Relaxed crystal structures

Ca4OCl6 (P63mc), relaxed in r2SCAN+rVV10:
{"group": "P6_3mc", "cell": {"a": 9.002, "c": 6.805}, "sites": [["Ca", "2b", "1/3", "2/3", 0.425], ["Ca", "6c", 0.1981, 0.8019, -0.0022], ["O", "2b", "1/3", "2/3", 0.1031], ["Cl", "6c", 0.1364, 0.8636, 0.3831], ["Cl", "6c", 0.4642, 0.5358, 0.7063]]}

UO2Cl2 (Pnma), relaxed in r2SCAN+rVV10:
{"group": "Pnma", "cell": {"a": 5.64, "b": 8.444, "c": 8.698}, "sites": [["U", "4c", 0.0677, 0.25, 0.067], ["O", "4c", 0.8297, 0.25, 0.2089], ["O", "4c", 0.3056, 0.25, 0.939], ["Cl", "8d", 0.1931, 0.9428, 0.1244]]}

La2OCl4 (P21/m), relaxed in r2SCAN+rVV10:
{"group": "P2_1/m", "cell": {"a": 7.293, "b": 4.223, "c": 10.924, "beta": 107.22}, "sites": [["La", "2e", 0.1246, 0.25, 0.9064], ["La", "2e", 0.3605, 0.25, 0.2908], ["O", "2e", 0.0693, 0.25, 0.1068], ["Cl", "2e", 0.3795, 0.75, 0.0925], ["Cl", "2e", 0.2672, 0.75, 0.7678], ["Cl", "2e", 0.8713, 0.25, 0.6526], ["Cl", "2e", 0.6134, 0.75, 0.4278]]}

Gd2OCl4 (P21/m), relaxed in r2SCAN+rVV10:
{"group": "P2_1/m", "cell": {"a": 7.504, "b": 3.89, "c": 10.718, "beta": 108.39}, "sites": [["Gd", "2e", 0.1082, 0.25, 0.904], ["Gd", "2e", 0.3561, 0.25, 0.2837], ["O", "2e", 0.0692, 0.25, 0.1068], ["Cl", "2e", 0.3715, 0.75, 0.0918], ["Cl", "2e", 0.2609, 0.75, 0.7748], ["Cl", "2e", 0.8623, 0.25, 0.6531], ["Cl", "2e", 0.6002, 0.75, 0.42]]}

Y2OCl4 (P21/m), relaxed in r2SCAN+rVV10:
{"group": "P2_1/m", "cell": {"a": 8.381, "b": 3.726, "c": 10.234, "beta": 112.41}, "sites": [["Y", "2e", 0.1449, 0.25, 0.9446], ["Y", "2e", 0.2325, 0.25, 0.3391], ["O", "2e", 0.0312, 0.25, 0.1137], ["Cl", "2e", 0.342, 0.75, 0.1959], ["Cl", "2e", 0.3355, 0.75, 0.8772], ["Cl", "2e", 0.0029, 0.25, 0.6532], ["Cl", "2e", 0.3766, 0.75, 0.5505]]}

Gd3O2Cl5 (P21/m), relaxed in r2SCAN+rVV10:
{"group": "P2_1/m", "cell": {"a": 7.727, "b": 3.872, "c": 14.403, "beta": 114.17}, "sites": [["Gd", "2e", 0.1839, 0.25, 0.8404], ["Gd", "2e", 0.162, 0.25, 0.1057], ["Gd", "2e", 0.209, 0.25, 0.3809], ["O", "2e", 0.0022, 0.25, 0.2156], ["O", "2e", -0.004, 0.75, 0.0695], ["Cl", "2e", 0.3392, 0.75, 0.0116], ["Cl", "2e", 0.3385, 0.75, 0.2858], ["Cl", "2e", 0.4127, 0.75, 0.7967], ["Cl", "2e", 0.0557, 0.25, 0.6263], ["Cl", "2e", 0.3646, 0.75, 0.5337]]}

La2OCl4 (P21/m), no spin, relaxed in r2SCAN+rVV10:
{"group": "P2_1/m", "cell": {"a": 7.615, "b": 4.219, "c": 10.389, "beta": 111.49}, "sites": [["La", "2e", 0.1864, 0.25, 0.9623], ["La", "2e", 0.2036, 0.25, 0.3497], ["O", "2e", 0.0103, 0.25, 0.1135], ["Cl", "2e", 0.3215, 0.75, 0.2033], ["Cl", "2e", 0.3921, 0.75, 0.8783], ["Cl", "2e", 0.0634, 0.25, 0.6562], ["Cl", "2e", 0.3731, 0.75, 0.553]]}

Gd3O2Cl5 (P21/m), relaxed in r2SCAN+rVV10:
{"group": "P2_1/m", "cell": {"a": 9.918, "b": 3.862, "c": 10.313, "beta": 88.74}, "sites": [["Gd", "2e", 0.3031, 0.25, 0.8914], ["Gd", "2e", 0.0096, 0.25, 0.1441], ["Gd", "2e", 0.7658, 0.25, 0.4337], ["O", "2e", 0.7852, 0.25, 0.2211], ["O", "2e", 0.9237, 0.75, 0.069], ["Cl", "2e", 0.2314, 0.75, 0.1023], ["Cl", "2e", 0.9719, 0.75, 0.3719], ["Cl", "2e", 0.5043, 0.75, 0.8757], ["Cl", "2e", 0.4179, 0.25, 0.6288], ["Cl", "2e", 0.7571, 0.75, 0.6275]]}

Cm3O2Cl5 (P21/m), relaxed in r2SCAN+rVV10:
{"group": "P2_1/m", "cell": {"a": 9.96, "b": 3.957, "c": 10.31, "beta": 90.41}, "sites": [["Cm", "2e", 0.3045, 0.25, 0.8931], ["Cm", "2e", 0.0144, 0.25, 0.1476], ["Cm", "2e", 0.7698, 0.25, 0.4383], ["O", "2e", 0.7871, 0.25, 0.2229], ["O", "2e", 0.9255, 0.75, 0.07], ["Cl", "2e", 0.234, 0.75, 0.0988], ["Cl", "2e", 0.9728, 0.75, 0.3756], ["Cl", "2e", 0.5064, 0.75, 0.8754], ["Cl", "2e", 0.415, 0.25, 0.6275], ["Cl", "2e", 0.7617, 0.75, 0.6351]]}

Gd2OCl4 (P21/m), relaxed in r2SCAN:
{"group": "P2_1/m", "cell": {"a": 8.408, "b": 3.808, "c": 10.92, "beta": 112.12}, "sites": [["Gd", "2e", 0.0998, 0.25, 0.9063], ["Gd", "2e", 0.3268, 0.25, 0.2898], ["O", "2e", 0.0695, 0.25, 0.1088], ["Cl", "2e", 0.3538, 0.75, 0.105], ["Cl", "2e", 0.2365, 0.75, 0.7881], ["Cl", "2e", 0.8602, 0.25, 0.6456], ["Cl", "2e", 0.5773, 0.75, 0.4122]]}
